Relaxed structures: amorphous Zn54Ge26W20 oxide

A learned potential made each cell by melting and quenching, and DFT then relaxed it at 0 K.

A cell of the glass, with its volume free (Ge10O61W7Zn20), relaxed in r2SCAN+rVV10:
98
Lattice="10.8443 0 0 0 10.8443 0 0 0 10.8443" pbc="T T T"
O 9.122 5.558 0.043
O 7.387 9.537 0.173
O 1.528 5.034 0.334
O 8.248 1.286 0.714
Zn 8.533 3.729 0.685
O 4.801 9.652 0.783
O 9.97 8.124 0.854
Ge 6.09 8.339 0.922
O 1.392 9.011 0.887
O 2.284 2.437 1.13
O 10.301 3.206 1.34
Ge 9.044 6.683 1.37
Zn 5.155 3.185 1.487
W 1.127 3.779 1.541
O 7.281 7.009 1.503
O 6.924 4.183 1.75
O 5.247 1.288 1.824
O 4.899 7.123 1.762
Ge 6.002 5.751 2.402
Ge 10.782 8.767 2.389
O 6.325 9.304 2.624
W 5.003 10.555 2.605
O 4.604 4.641 2.688
O 9.564 5.757 2.73
Zn 3.118 7.766 2.69
O 3.296 9.825 2.69
O 0.047 10.518 2.654
O 1.16 7.642 3.025
O 1.421 4.461 3.168
O 9.302 8.329 3.299
Zn 1.822 10.772 3.433
Zn 7.604 3.808 3.649
Zn 10.136 1.241 3.78
Zn 0.456 6.031 3.858
O 6.875 5.667 3.956
O 7.265 0.341 4.065
O 1.318 1.66 4.081
O 9.091 2.775 4.152
O 4.652 0.297 4.331
O 3.661 6.845 4.267
Zn 8.375 9.622 4.315
Zn 8.479 6.73 4.353
Zn 4.045 4.809 4.476
O 6.044 2.814 4.729
O 1.863 9.714 5.151
W 6.315 1.173 5.332
O 9.949 5.632 5.312
O 9.846 10.689 5.259
O 3.329 3.336 5.5
O 7.701 8.23 5.477
Ge 1.965 2.262 5.605
Zn 9.767 3.672 5.685
O 1.522 6.413 5.921
Ge 3.215 6.914 5.954
Ge 0.345 9.732 5.996
Zn 3.543 10.257 6.09
O 10.43 8.187 6.173
O 7.662 1.357 6.55
O 0.563 2.932 6.454
O 4.312 5.652 6.48
O 5.28 0.262 6.609
Ge 10.682 6.506 6.698
O 2.573 1.052 6.774
O 3.722 8.368 6.848
Zn 9.115 0.145 7.224
O 8.525 3.762 7.241
Zn 4.249 3.9 7.214
Ge 7.892 8.102 7.203
O 8.955 6.764 7.631
O 6.264 7.395 7.558
O 0.149 10.446 7.593
O 5.801 2.843 7.756
O 0.174 5.402 8.04
O 8.095 9.576 8.112
Zn 1.046 3.763 8.16
Zn 1.379 0.874 8.33
W 7.59 2.702 8.301
Zn 5.015 0.949 8.357
W 4.855 7.938 8.576
O 2.954 3.933 8.656
O 8.966 1.428 8.802
O 4.685 9.681 8.839
O 3.438 6.979 9.169
Zn 9.765 6.126 9.286
O 0.241 7.723 9.262
O 6.68 0.935 9.374
O 1.914 10.045 9.421
O 1.21 2.342 9.546
O 3.765 1.234 9.751
O 7.591 3.574 9.823
Ge 2.921 2.717 10.098
Zn 3.272 5.382 10.106
O 5.825 7.629 10.11
W 8.107 0.167 10.247
W 0.501 9.187 10.181
O 9.955 10.363 10.235
Zn 3.545 10.291 10.421
O 4.177 3.817 10.809

A cell of the glass, with its volume free (Ge9O62W8Zn20), relaxed in r2SCAN+rVV10:
99
Lattice="10.8448 0 0 0 10.8448 0 0 0 10.8448" pbc="T T T"
Ge 6.352 4.651 0.234
O 5.811 1.711 0.539
O 7.808 3.743 0.564
W 0.831 5.824 0.693
Zn 1.103 9.011 0.732
O 3.07 2.789 0.774
O 10.106 9.76 0.855
Ge 5.559 0.074 0.977
Zn 2.466 1.055 1.067
O 9.488 1.827 1.158
O 10.411 4.211 1.327
O 8.108 7.668 1.288
O 2.427 5.627 1.508
O 5.06 8.101 1.547
O 3.948 10.685 1.571
Zn 4.621 2.853 1.832
O 5.462 4.947 1.776
W 10.134 0.335 1.941
Zn 4.13 6.445 1.864
Ge 6.7 8.485 1.978
O 6.837 10.235 1.989
O 10.826 6.566 2.195
O 1.007 0.646 2.32
W 9.053 3.469 2.42
O 1.867 8.496 2.467
O 8.175 5 2.884
Zn 3.612 9.236 2.878
O 7.71 2.28 2.956
Zn 8.964 6.845 3.187
O 9.238 0.086 3.432
O 5.216 2.847 3.624
O 7.081 7.954 3.619
Zn 6.265 4.677 3.73
Ge 0.833 7.646 3.661
O 10.122 3.141 3.792
O 10.08 8.348 3.812
O 4.167 7.301 3.865
O 3.388 10.656 4.251
Ge 6.646 2.106 4.392
O 1.227 6.236 4.627
Ge 5.716 7.57 4.729
O 6.49 0.494 4.991
O 9.338 5.93 5.004
Zn 9.841 9.872 4.98
Zn 3.032 6.244 5.094
O 6.265 5.997 5.18
O 1.548 8.74 5.206
O 0.424 0.366 5.276
O 7.163 3.484 5.33
Ge 1.986 10.469 5.279
Zn 0.056 2.298 5.362
O 3.914 4.584 5.423
O 2.055 2.422 5.534
Zn 4.697 0.095 5.722
O 5.489 8.901 5.802
Zn 7.136 9.896 6.234
W 3.396 3.187 6.388
O 9.233 1.807 6.484
O 4.723 2.023 6.534
O 8.88 9.382 6.512
W 9.984 5.574 6.571
O 0.204 4.098 6.674
Zn 6.77 4.77 6.668
O 2.88 10.666 6.826
O 3.139 6.896 7.047
Zn 1.595 8.019 7.025
O 10.747 7.026 7.366
O 8.526 5.184 7.525
O 5.354 5.441 7.781
O 6.248 10.562 7.896
Zn 9.87 8.798 7.999
O 2.902 3.725 8.055
O 0.87 9.505 8.147
W 8.748 1.871 8.174
O 7.075 2.416 8.413
W 4.407 6.789 8.394
O 1.363 1.46 8.489
Zn 0.972 3.453 8.517
O 5.696 8.058 8.569
W 2.138 10.733 8.732
O 3.396 8.978 8.829
Ge 4.96 9.799 8.853
O 9.024 0.294 8.964
O 9.899 3.006 8.994
O 3.996 0.572 9.114
Zn 7.584 9.929 9.311
Zn 5.361 2.05 9.447
O 8.582 8.325 9.361
O 3.737 6.203 9.921
O 5.177 3.896 10.031
O 1.195 4.596 10.113
O 6.853 6.13 10.237
Zn 3.206 4.196 10.297
Zn 9.406 4.122 10.416
O 9.744 6.01 10.421
O 5.935 9.896 10.393
Ge 8.35 7.027 10.483
O 1.785 10.541 10.534
O 1.138 7.342 10.655

A cell of the glass, with its volume free (Ge10O61W7Zn20), relaxed in r2SCAN+rVV10:
98
Lattice="11.044 0 0 0 11.044 0 0 0 11.044" pbc="T T T"
O 9.068 2.906 0.027
O 4.91 10.505 0.196
O 10.429 5.507 0.529
Zn 4.708 6.621 0.472
O 1.235 7.468 0.508
W 9.139 10.032 0.51
O 2.305 10.448 0.71
Zn 5.279 3.417 0.756
O 10.258 0.313 0.902
O 4.057 1.871 1.01
Zn 0.823 1.347 1.099
Ge 9.989 3.947 1.11
Ge 2.321 8.712 1.108
O 4.43 4.98 1.523
O 3.908 8.044 1.482
O 8.918 8.473 1.575
O 0.405 3.196 1.663
Zn 0.732 6.073 1.788
Zn 5.092 9.579 1.821
O 8.053 10.791 2.35
O 6.19 3.234 2.5
O 9.092 4.082 2.674
O 1.717 8.951 2.798
O 1.785 1.226 2.896
Zn 3.692 1.507 2.983
Ge 3.666 4.936 3.099
O 2.074 5.646 3.103
O 7.02 5.773 3.064
O 10.682 6.962 3.241
Ge 9.576 8.274 3.207
O 4.489 10.783 3.331
O 5.709 8.433 3.409
W 7.458 3.946 3.496
Zn 1.046 10.606 3.496
Zn 0.754 2.775 3.567
O 10.353 1.334 3.699
O 10.191 9.865 3.692
W 8.793 0.51 3.811
O 3.69 3.312 3.871
O 7.85 2.053 3.993
Zn 1.422 7.501 4.008
Ge 6.143 6.863 4.117
O 4.55 5.979 4.283
O 8.232 7.936 4.333
Ge 4.714 9.505 4.517
O 0.395 3.673 5.163
O 7.177 4.237 5.226
O 3.406 8.627 5.203
O 1.249 10.789 5.548
O 8.51 10.901 5.488
O 6.058 9.859 5.619
O 1.143 6.743 5.734
Zn 4.047 3.523 5.805
Zn 3.248 6.77 5.828
O 6.472 7.013 5.833
Ge 1.065 5.026 6.1
W 8.498 7.746 6.249
Zn 10.435 10.468 6.246
O 2.806 4.861 6.283
O 10.053 8.619 6.298
O 4.089 0.251 6.475
O 8.94 6.072 6.62
W 2.294 0.287 6.942
Zn 0.027 2.655 6.954
O 5.323 3.367 7.112
Zn 6.823 4.576 7.143
Ge 5.605 10.572 7.144
O 1.931 2.004 7.16
Zn 8.342 1.032 7.261
O 10.157 1.06 7.261
O 0.215 4.478 7.584
Zn 5.636 7.576 7.606
O 7.66 8.508 7.604
O 3.657 7.215 7.69
O 6.606 0.809 7.765
Zn 9.694 5.262 8.264
O 5.262 9.375 8.339
O 1.761 10.4 8.283
O 8.261 3.739 8.432
O 6.404 6 8.441
Zn 5.346 2.234 8.567
O 0.915 6.865 8.881
O 4.035 0.923 9.135
W 2.654 7.142 9.209
O 9.003 6.616 9.467
Ge 7.312 6.45 9.884
O 3.004 8.649 10.05
Ge 7.738 3.533 10.101
Zn 6.098 9.537 10.071
O 3.451 5.871 10.169
O 6.221 2.672 10.262
Zn 10.649 7.247 10.362
O 10.116 9.148 10.38
O 1.865 1.535 10.539
O 7.731 10.491 10.565
O 6.291 7.624 10.711
W 3.42 0.672 10.816
O 7.247 5.023 10.96

A cell of the glass, with its volume free (Ge10O65W8Zn21), relaxed in r2SCAN+rVV10:
104
Lattice="10.8992 0 0 0 10.8992 0 0 0 10.8992" pbc="T T T"
W 7.64 7.678 0.021
Zn 3.677 3.643 0.063
O 7.56 5.808 0.09
O 6.451 3.158 0.479
O 10.058 10.771 0.553
Zn 3.271 0.212 0.707
O 0.589 2.701 0.944
Zn 6.325 10.625 0.994
Zn 5.977 5.037 1.079
O 6.079 7.417 1.243
O 0.774 8.255 1.155
O 8.769 8.167 1.298
O 1.222 5.72 1.471
Zn 4.19 7.901 1.454
W 0.4 9.937 1.548
O 4.553 9.85 1.65
Zn 9.059 1.56 1.845
O 4.162 4.043 1.908
O 1.757 0.193 2.039
O 7.645 0.211 2.316
O 9.441 5.038 2.32
O 4.269 1.224 2.514
Zn 1.31 2.077 2.615
Zn 8.463 9.442 2.821
O 6.621 5.225 2.924
W 0.156 5.697 2.879
O 8.058 2.732 3.107
O 10.422 9.741 3.135
Ge 4.246 2.901 3.185
Zn 6.33 7.109 3.215
O 10.499 1.59 3.332
Ge 4.255 10.531 3.342
Ge 8.084 4.433 3.36
O 4.364 7.209 3.364
O 0.059 7.239 3.681
Zn 6.82 1.369 3.811
O 2.946 9.41 3.768
O 2.583 2.756 3.88
O 7.853 8.028 3.992
O 5.883 10.237 4.046
O 0.847 4.546 4.066
O 5.489 2.795 4.374
Ge 3.466 7.955 4.669
O 8.689 5.12 4.859
Ge 10.717 1.09 4.997
Zn 0.487 8.819 5.014
O 3.411 5.239 5.096
O 4.061 0.222 5.342
O 1.006 10.729 5.343
W 2.233 4.038 5.478
O 2.016 7.576 5.541
O 9.204 0.499 5.678
Ge 8.211 8.055 5.702
O 0.637 2.408 5.892
O 4.768 8.443 5.882
O 6.583 1.121 5.962
W 5.563 10.185 6.038
Zn 2.422 1.009 6.136
O 9.867 8.173 6.233
O 7.252 9.449 6.284
O 3.308 2.87 6.388
Zn 5.317 2.892 6.467
O 8.654 3.068 6.467
Ge 7.967 4.866 6.473
O 7.383 6.759 6.541
O 6.231 4.592 6.599
Ge 8.152 1.403 6.762
O 1.241 4.85 6.765
Zn 5.532 6.409 7.116
Zn 10.53 3.653 7.183
Zn 1.98 6.813 7.417
O 9.318 5.284 7.605
O 5.25 10.583 7.757
O 3.771 6.209 7.927
O 2.304 8.893 7.924
Zn 10.011 7.251 7.997
O 2.758 0.866 8.084
O 0.144 10.694 8.441
O 8.128 1.013 8.452
O 5.416 2.329 8.453
W 1.849 10.296 8.847
O 10.882 2.65 8.925
O 7.512 3.738 8.906
O 0.735 6.92 8.869
O 5.785 7.373 9.141
Ge 4.377 1.083 9.195
Zn 5.403 9.254 9.29
O 8.691 7.556 9.419
Zn 8.585 5.252 9.478
Zn 9.765 0.725 9.569
Ge 4.315 6.452 9.595
O 3.844 10.302 9.761
W 7.063 2.36 9.944
O 2.079 4.442 9.992
O 5.921 0.827 10.299
W 0.526 3.66 10.33
O 4.862 5.004 10.346
O 3.376 1.839 10.504
O 10.231 4.94 10.476
O 6.9 9.355 10.521
O 1.56 10.125 10.626
Zn 1.319 6.975 10.655
O 3.286 7.356 10.718
O 8.672 1.92 10.795

A cell of the glass, with its volume free (Ge10O61W7Zn20), relaxed in r2SCAN+rVV10:
98
Lattice="11.0518 0 0 0 11.0518 0 0 0 11.0518" pbc="T T T"
Zn 2.658 1.728 0.078
W 3.684 6.552 0.199
O 5.49 6.654 0.207
O 6.097 3.589 0.313
O 3.101 4.893 0.255
O 8.533 2.043 0.499
O 8.367 6.157 0.587
Zn 0.66 7.977 0.598
O 6.079 0.767 0.876
O 2.39 11.02 0.943
Zn 7.103 7.677 0.986
Zn 10.98 2.283 1.334
Zn 1.393 4.705 1.251
O 1.856 2.869 1.468
O 0.243 6.173 1.502
O 8.59 10.27 1.577
Zn 9.446 5.371 1.949
O 0.067 0.56 2.032
Zn 7.749 0.885 2.003
O 3.276 6.908 1.975
O 0.757 8.937 2.26
O 10.082 3.599 2.449
W 1.515 10.642 2.436
O 6.342 8.339 2.525
O 7.286 2.621 2.842
O 3.303 9.561 2.94
Zn 2.691 2.587 3.217
Zn 0.096 7.256 3.323
O 4.6 2.146 3.446
Ge 3.145 7.914 3.435
O 9.164 1.157 3.645
O 2.38 0.708 3.653
O 9.601 6.184 3.82
Ge 9.589 2.842 3.95
Ge 6.92 9.22 3.867
Zn 4.289 10.996 3.915
W 6.052 3.047 4.056
O 5.797 4.796 4.084
O 6.262 10.868 4.109
O 8.725 9.354 4.15
O 1.641 7.617 4.353
O 2.463 3.94 4.492
O 4.17 7.228 4.594
O 0.266 10.347 4.55
Ge 9.645 10.797 4.618
O 8.437 3.852 4.802
O 10.976 2.778 5.028
Zn 5.818 6.476 5.212
Ge 9.004 5.46 5.311
O 6.617 8.351 5.349
O 6.367 2.325 5.66
Ge 1.228 3.799 5.662
O 3.646 9.953 5.659
Zn 0.831 9.008 5.814
Zn 2.873 6.576 5.934
Zn 6.94 0.494 5.989
O 8.878 0.255 6.129
O 7.587 6.095 6.121
Zn 8.386 8.2 6.115
O 1.222 5.477 6.213
O 10.269 7.73 6.204
O 4.532 5.844 6.688
O 9.875 5.159 6.848
O 1.628 7.756 7.094
O 1.396 2.968 7.216
Ge 0.107 6.533 7.229
W 3.962 10.575 7.284
O 2.848 0.95 7.381
O 0.452 10.74 7.404
O 5.682 11.037 7.38
O 8.221 9.305 7.752
Zn 8.001 5.135 7.898
Zn 9.482 10.758 7.92
W 0.974 1.334 7.986
O 10.212 1.855 8.25
Ge 5.101 6.227 8.258
O 5.793 7.878 8.288
O 3.452 9.458 8.546
O 6.208 5.017 8.827
O 8.294 6.79 8.936
Zn 2.214 7.911 8.88
Ge 7.384 8.274 8.858
O 0.234 6.515 8.986
O 7.169 1.737 9.326
O 3.68 6.49 9.274
O 8.587 3.951 9.405
O 1.43 1.239 9.661
O 9.365 0.163 9.86
W 9.198 2.328 9.914
O 4.245 1.814 10.066
Zn 9.759 6.727 10.165
O 7.45 8.996 10.491
W 5.937 1.973 10.637
O 10.74 2.957 10.607
Zn 7.045 5.105 10.612
O 10.164 8.629 10.725
O 2.363 7.852 10.813
Ge 8.981 9.908 11.012

A cell of the glass, with its volume free (Ge9O62W8Zn20), relaxed in r2SCAN+rVV10:
99
Lattice="11.1247 0 0 0 11.1247 0 0 0 11.1247" pbc="T T T"
Zn 9.354 4.65 0.072
Ge 6.405 5.967 0.065
Zn 2.404 9.838 0.158
W 1.455 3.922 0.347
O 4.681 10.215 0.332
Zn 0.349 0.708 0.723
Zn 2.068 6.892 0.878
O 0.411 2.635 1.047
O 3.04 3.112 1.108
Ge 4.883 8.616 1.151
O 3.126 8.425 1.272
W 8.392 11.058 1.473
O 1.333 5.243 1.618
O 6.089 5.155 1.607
O 8.644 9.413 1.849
O 1.244 10.46 1.902
Zn 4.447 4.13 2.033
O 9.638 4.675 1.978
O 9.758 0.961 2.171
O 0.534 7.657 2.197
O 7.113 0.427 2.622
Zn 9.948 2.823 2.633
Zn 7.784 4.763 2.565
O 5.633 8.593 2.671
Zn 10.871 5.904 2.779
O 5.038 2.671 3.115
W 0.912 9.173 3.097
O 3.975 5.679 3.275
Zn 3.59 1.603 3.412
Zn 6.76 2.094 3.43
O 7.635 6.56 3.358
Zn 5.481 6.891 3.432
O 8.187 3.255 3.782
O 1.814 1.396 3.884
O 10.572 9.564 3.974
O 4.377 0.036 4.346
O 10.938 3.371 4.272
O 2.209 8.961 4.304
O 1.28 5.968 4.405
O 9.907 6.427 4.51
Ge 2.979 5.501 4.703
Ge 1.356 2.77 4.804
O 2.788 3.774 5.011
W 7.909 6.783 5.139
Zn 9.281 3.818 5.384
O 6.103 7.059 5.367
Ge 0.066 6.175 5.698
Zn 10.254 9.092 5.833
O 8.578 8.273 5.927
O 6.687 0.212 5.996
O 8.085 5.256 6.024
O 3.462 6.538 6.003
W 4.94 10.913 5.988
Zn 2.625 8.315 6.062
O 10.921 10.831 6.302
O 4.553 9.203 6.43
O 9.264 2.077 6.497
O 0.433 7.723 6.468
O 1.094 2.244 6.57
O 10.843 4.752 6.631
O 4.132 0.984 7.033
W 10.783 1.266 7.064
Zn 5.173 7.341 7.06
Zn 7.641 1.23 7.328
O 3.923 4.05 7.937
O 2.274 8.633 7.926
O 6.943 7.726 8.055
O 8.466 10.7 8.075
Zn 4.77 2.393 8.229
O 6.735 2.6 8.246
O 1.654 6.008 8.435
Zn 10.641 4.933 8.54
O 4.274 6.689 8.645
Ge 7.307 9.322 8.604
O 8.622 4.784 8.684
O 10.371 6.933 8.703
W 0.827 7.936 8.737
O 11.012 9.536 8.732
O 10.591 1.017 8.802
O 5.865 10.303 8.841
W 3.243 5.313 9.021
Zn 8.445 6.775 9.104
Ge 7.395 3.754 9.433
Ge 9.659 10.384 9.471
O 2.234 3.446 9.798
O 8.531 8.959 9.827
O 5.966 4.809 9.887
O 4.839 1.528 10.036
Ge 5.688 0.057 10.386
O 0.032 4.633 10.39
O 1.336 7.998 10.453
O 1.849 0.342 10.623
Zn 3.056 1.762 10.678
O 8.13 3.148 10.882
O 3.069 5.527 10.862
O 7.307 0.164 10.999
O 8.115 6.262 10.998
O 5.532 7.497 11.062
O 9.877 11.024 11.054
